Relaxed surfaces of Nb12N13 (P63/m)

Miller indices refer to the conventional cell with roughly a = 10.7 Å, c = 5.5 Å. A slab's termination, or an adsorbate's site, needn't be the most stable one. Unless it was free, the lattice is the bulk crystal's, which may come from another functional.

A (11-20) slab (52 N and 48 Nb atoms), relaxed in RPBE with the first 62 atoms held:
100
Lattice="5.5139 0 0 0 18.7143 0 0 0 27.6307" pbc="T T F"
N 0.002 2.142 10.732
N 2.755 2.142 10.732
Nb 1.378 8.413 10.671
Nb 4.135 14.589 10.698
N 0.002 10.101 11.137
N 2.755 10.101 11.137
Nb 1.378 16.27 11.139
Nb 4.135 3.848 11.179
Nb 1.378 5.509 11.497
Nb 4.135 11.802 11.537
N 2.759 17.971 11.539
N 5.512 17.971 11.539
N 2.759 7.215 11.944
N 5.512 7.215 11.944
Nb 4.135 0.944 12.005
Nb 1.378 13.483 11.978
N 2.805 15.107 12.309
N 5.466 15.107 12.309
Nb 1.378 2.638 12.403
Nb 4.135 8.881 12.37
N 0.048 4.373 12.752
N 2.709 4.373 12.752
Nb 1.378 10.565 12.792
Nb 4.135 16.772 12.805
Nb 4.135 5.968 13.173
N 2.759 12.243 13.232
N 5.512 12.243 13.232
Nb 1.378 18.437 13.24
N 0.048 1.377 13.597
N 2.709 1.377 13.597
Nb 1.378 7.673 13.617
Nb 4.135 13.938 13.638
N 0 9.357 14.039
N 2.757 9.357 14.039
Nb 1.378 4.776 14.441
Nb 4.135 11.041 14.462
N 2.805 17.337 14.482
N 5.466 17.337 14.482
Nb 4.135 0.278 14.838
N 0.002 6.472 14.847
N 2.755 6.472 14.847
Nb 1.378 12.746 14.906
Nb 1.378 1.942 15.274
Nb 4.135 8.15 15.286
N 2.805 14.341 15.327
N 5.466 14.341 15.327
Nb 1.378 9.833 15.709
Nb 4.135 16.076 15.676
N 0.048 3.607 15.769
N 2.709 3.607 15.769
Nb 4.135 5.232 16.101
N 0.002 11.499 16.135
N 2.755 11.499 16.135
Nb 1.378 17.77 16.074
N 0.002 0.744 16.539
N 2.755 0.744 16.539
Nb 1.378 6.912 16.541
Nb 4.135 13.205 16.582
Nb 4.135 2.445 16.94
N 2.759 8.613 16.942
N 5.512 8.613 16.942
Nb 1.378 14.867 16.9
Nb 1.378 1.279 7.617
N 0.004 2.785 7.895
N 2.753 2.785 7.895
Nb 4.135 4.266 8.355
Nb 1.378 17.058 8.4
N 0.01 18.684 8.631
N 2.746 18.684 8.631
Nb 4.135 1.55 9.063
Nb 1.378 14.195 9.218
N 0.007 15.81 9.428
N 2.75 15.81 9.428
Nb 1.378 3.392 9.498
N 2.763 4.985 9.803
N 5.507 4.985 9.803
Nb 4.135 17.453 9.875
Nb 1.378 11.318 10.08
Nb 1.378 0.479 10.348
N 0.004 12.938 10.271
N 2.753 12.938 10.271
Nb 4.135 6.554 10.356
Nb 1.378 4.324 17.374
Nb 4.135 10.28 17.357
N 2.767 16.576 17.351
N 5.504 16.576 17.351
Nb 4.135 18.24 17.556
N 2.785 5.805 17.691
N 5.486 5.805 17.691
Nb 1.378 12.021 17.9
N 0.022 13.792 18.126
N 2.735 13.792 18.126
Nb 4.135 7.365 18.248
Nb 4.135 15.266 18.395
Nb 1.378 9.129 18.678
N 0.037 10.782 18.941
N 2.719 10.782 18.941
N 2.829 8.17 19.737
N 5.441 8.17 19.737
Nb 4.135 9.593 20.029

A (11-20) slab (52 N and 48 Nb atoms), relaxed in RPBE with the first 78 atoms held:
100
Lattice="5.5139 0 0 0 18.7143 0 0 0 27.6307" pbc="T T F"
Nb 1.378 1.279 6.367
N 0.004 2.785 6.645
N 2.753 2.785 6.645
Nb 4.135 4.266 7.105
Nb 1.378 17.058 7.15
N 0.01 18.684 7.381
N 2.746 18.684 7.381
Nb 4.135 1.55 7.813
Nb 1.378 14.195 7.968
Nb 1.378 3.392 8.248
N 0.007 15.81 8.178
N 2.75 15.81 8.178
N 2.763 4.985 8.553
N 5.507 4.985 8.553
Nb 4.135 17.453 8.625
Nb 1.378 11.318 8.83
N 0.004 12.938 9.021
N 2.753 12.938 9.021
Nb 1.378 0.479 9.098
Nb 4.135 6.554 9.106
Nb 1.378 8.413 9.421
Nb 4.135 14.589 9.448
N 0.002 2.142 9.482
N 2.755 2.142 9.482
Nb 4.135 3.848 9.929
N 0.002 10.101 9.887
N 2.755 10.101 9.887
Nb 1.378 16.27 9.889
Nb 1.378 5.509 10.247
Nb 4.135 11.802 10.287
N 2.759 17.971 10.289
N 5.512 17.971 10.289
N 2.759 7.215 10.694
N 5.512 7.215 10.694
Nb 1.378 13.483 10.728
Nb 4.135 0.944 10.755
Nb 4.135 8.881 11.12
N 2.805 15.107 11.059
N 5.466 15.107 11.059
Nb 1.378 2.638 11.153
N 0.048 4.373 11.502
N 2.709 4.373 11.502
Nb 1.378 10.565 11.542
Nb 4.135 16.772 11.555
Nb 4.135 5.968 11.923
N 2.759 12.243 11.982
N 5.512 12.243 11.982
Nb 1.378 18.437 11.99
N 0.048 1.377 12.347
N 2.709 1.377 12.347
Nb 1.378 7.673 12.367
Nb 4.135 13.938 12.388
N 0 9.357 12.789
N 2.757 9.357 12.789
Nb 1.378 4.776 13.191
Nb 4.135 11.041 13.212
N 2.805 17.337 13.232
N 5.466 17.337 13.232
Nb 4.135 0.278 13.588
N 0.002 6.472 13.597
N 2.755 6.472 13.597
Nb 1.378 12.746 13.656
Nb 1.378 1.942 14.024
Nb 4.135 8.15 14.036
N 2.805 14.341 14.077
N 5.466 14.341 14.077
Nb 4.135 16.076 14.426
N 0.048 3.607 14.519
N 2.709 3.607 14.519
Nb 1.378 9.833 14.459
Nb 1.378 17.77 14.824
Nb 4.135 5.232 14.851
N 0.002 11.499 14.885
N 2.755 11.499 14.885
N 0.002 0.744 15.289
N 2.755 0.744 15.289
Nb 1.378 6.912 15.291
Nb 4.135 13.205 15.332
Nb 4.135 2.32 15.471
N 0.001 8.601 15.693
N 2.756 8.601 15.693
Nb 1.378 14.897 15.675
Nb 1.378 4.337 16.118
Nb 4.135 10.28 16.105
N 2.766 16.575 16.111
N 5.504 16.575 16.111
Nb 4.135 18.201 16.308
N 2.787 5.787 16.447
N 5.483 5.787 16.447
Nb 1.378 12.025 16.649
N 0.024 13.792 16.887
N 2.733 13.792 16.887
Nb 4.135 7.365 17
Nb 4.135 15.247 17.157
Nb 1.378 9.127 17.424
N 0.037 10.777 17.689
N 2.72 10.777 17.689
N 2.83 8.164 18.485
N 5.441 8.164 18.485
Nb 4.135 9.591 18.777

A (11-20) slab (52 N and 48 Nb atoms), relaxed in RPBE with the first 76 atoms held:
100
Lattice="5.5139 0 0 0 18.7143 0 0 0 27.6307" pbc="T T F"
Nb 4.135 9.593 6.352
N 2.829 8.17 6.644
N 5.441 8.17 6.644
N 0.037 10.782 7.44
N 2.719 10.782 7.44
Nb 1.378 9.129 7.703
Nb 4.135 15.266 7.985
Nb 4.135 7.365 8.133
N 0.022 13.792 8.255
N 2.735 13.792 8.255
Nb 1.378 12.021 8.48
N 2.785 5.805 8.69
N 5.486 5.805 8.69
Nb 4.135 18.24 8.825
Nb 1.378 4.324 9.006
Nb 4.135 10.28 9.024
N 2.767 16.576 9.029
N 5.504 16.576 9.029
Nb 4.135 2.445 9.441
N 2.759 8.613 9.439
N 5.512 8.613 9.439
Nb 1.378 14.867 9.481
N 0.002 0.744 9.841
N 2.755 0.744 9.841
Nb 1.378 6.912 9.839
Nb 4.135 13.205 9.799
N 0.002 11.499 10.246
N 2.755 11.499 10.246
Nb 4.135 5.232 10.28
Nb 1.378 17.77 10.307
N 0.048 3.607 10.611
N 2.709 3.607 10.611
Nb 1.378 9.833 10.672
Nb 4.135 16.076 10.705
Nb 1.378 1.942 11.107
Nb 4.135 8.15 11.094
N 2.805 14.341 11.054
N 5.466 14.341 11.054
Nb 4.135 0.278 11.542
N 0.002 6.472 11.534
N 2.755 6.472 11.534
Nb 1.378 12.746 11.475
Nb 1.378 4.776 11.94
Nb 4.135 11.041 11.919
N 2.805 17.337 11.899
N 5.466 17.337 11.899
N 0 9.357 12.341
N 2.757 9.357 12.341
Nb 4.135 13.938 12.743
N 0.048 1.377 12.784
N 2.709 1.377 12.784
Nb 1.378 7.673 12.764
N 2.759 12.243 13.148
N 5.512 12.243 13.148
Nb 1.378 18.437 13.14
Nb 4.135 5.968 13.208
N 0.048 4.373 13.629
N 2.709 4.373 13.629
Nb 1.378 10.565 13.588
Nb 4.135 16.772 13.576
Nb 1.378 2.638 13.977
Nb 4.135 8.881 14.011
N 2.805 15.107 14.071
N 5.466 15.107 14.071
Nb 4.135 0.944 14.376
N 2.759 7.215 14.437
N 5.512 7.215 14.437
Nb 1.378 13.483 14.402
Nb 4.135 11.802 14.843
N 2.759 17.971 14.841
N 5.512 17.971 14.841
Nb 1.378 5.509 14.884
Nb 4.135 3.848 15.201
N 0.002 10.101 15.244
N 2.755 10.101 15.244
Nb 1.378 16.27 15.242
Nb 1.378 8.496 15.546
N 2.76 2.151 15.637
N 5.511 2.151 15.637
Nb 4.135 14.617 15.714
Nb 1.378 0.486 16.028
Nb 4.135 6.546 16.024
N 0.002 12.95 16.115
N 2.755 12.95 16.115
Nb 1.378 11.353 16.307
Nb 4.135 17.469 16.508
N 2.76 4.995 16.571
N 5.511 4.995 16.571
Nb 1.378 3.398 16.876
N 0.007 15.823 16.965
N 2.75 15.823 16.965
Nb 1.378 14.205 17.171
Nb 4.135 1.563 17.316
N 0.009 18.696 17.745
N 2.747 18.696 17.745
Nb 4.135 4.277 18.023
Nb 1.378 17.073 17.983
N 0.004 2.794 18.482
N 2.753 2.794 18.482
Nb 1.378 1.291 18.762

A (11-20) slab with CO added as an adsorbate (1 C, 52 N, 48 Nb and 1 O atoms), relaxed in RPBE with the first 78 atoms held:
102
Lattice="5.5139 0 0 0 18.7143 0 0 0 27.6307" pbc="T T F"
Nb 1.378 1.279 6.367
N 0.004 2.785 6.645
N 2.753 2.785 6.645
Nb 4.135 4.266 7.105
Nb 1.378 17.058 7.15
N 0.01 18.684 7.381
N 2.746 18.684 7.381
Nb 4.135 1.55 7.813
Nb 1.378 14.195 7.968
Nb 1.378 3.392 8.248
N 0.007 15.81 8.178
N 2.75 15.81 8.178
N 2.763 4.985 8.553
N 5.507 4.985 8.553
Nb 4.135 17.453 8.625
Nb 1.378 11.318 8.83
N 0.004 12.938 9.021
N 2.753 12.938 9.021
Nb 1.378 0.479 9.098
Nb 4.135 6.554 9.106
Nb 1.378 8.413 9.421
Nb 4.135 14.589 9.448
N 0.002 2.142 9.482
N 2.755 2.142 9.482
Nb 4.135 3.848 9.929
N 0.002 10.101 9.887
N 2.755 10.101 9.887
Nb 1.378 16.27 9.889
Nb 1.378 5.509 10.247
Nb 4.135 11.802 10.287
N 2.759 17.971 10.289
N 5.512 17.971 10.289
N 2.759 7.215 10.694
N 5.512 7.215 10.694
Nb 1.378 13.483 10.728
Nb 4.135 0.944 10.755
Nb 4.135 8.881 11.12
N 2.805 15.107 11.059
N 5.466 15.107 11.059
Nb 1.378 2.638 11.153
N 0.048 4.373 11.502
N 2.709 4.373 11.502
Nb 1.378 10.565 11.542
Nb 4.135 16.772 11.555
Nb 4.135 5.968 11.923
N 2.759 12.243 11.982
N 5.512 12.243 11.982
Nb 1.378 18.437 11.99
N 0.048 1.377 12.347
N 2.709 1.377 12.347
Nb 1.378 7.673 12.367
Nb 4.135 13.938 12.388
N 0 9.357 12.789
N 2.757 9.357 12.789
Nb 1.378 4.776 13.191
Nb 4.135 11.041 13.212
N 2.805 17.337 13.232
N 5.466 17.337 13.232
Nb 4.135 0.278 13.588
N 0.002 6.472 13.597
N 2.755 6.472 13.597
Nb 1.378 12.746 13.656
Nb 1.378 1.942 14.024
Nb 4.135 8.15 14.036
N 2.805 14.341 14.077
N 5.466 14.341 14.077
Nb 4.135 16.076 14.426
N 0.048 3.607 14.519
N 2.709 3.607 14.519
Nb 1.378 9.833 14.459
Nb 1.378 17.77 14.824
Nb 4.135 5.232 14.851
N 0.002 11.499 14.885
N 2.755 11.499 14.885
N 0.002 0.744 15.289
N 2.755 0.744 15.289
Nb 1.378 6.912 15.291
Nb 4.135 13.205 15.332
Nb 4.081 2.417 15.624
N 0.004 8.612 15.695
N 2.761 8.615 15.696
Nb 1.381 14.903 15.673
Nb 4.141 10.278 16.105
N 2.769 16.586 16.105
N 5.5 16.591 16.105
Nb 1.569 4.218 16.174
Nb 4.125 18.225 16.319
N 2.792 5.831 16.402
N 5.502 5.789 16.407
Nb 1.382 12.03 16.648
N 0.021 13.805 16.88
N 2.736 13.806 16.883
Nb 4.169 7.361 16.996
Nb 4.133 15.266 17.158
C 3.117 2.925 17.352
Nb 1.399 9.141 17.427
N 0.049 10.786 17.689
N 2.731 10.789 17.693
O 2.399 3.356 18.257
N 2.85 8.17 18.482
N 5.463 8.174 18.479
Nb 4.15 9.591 18.776
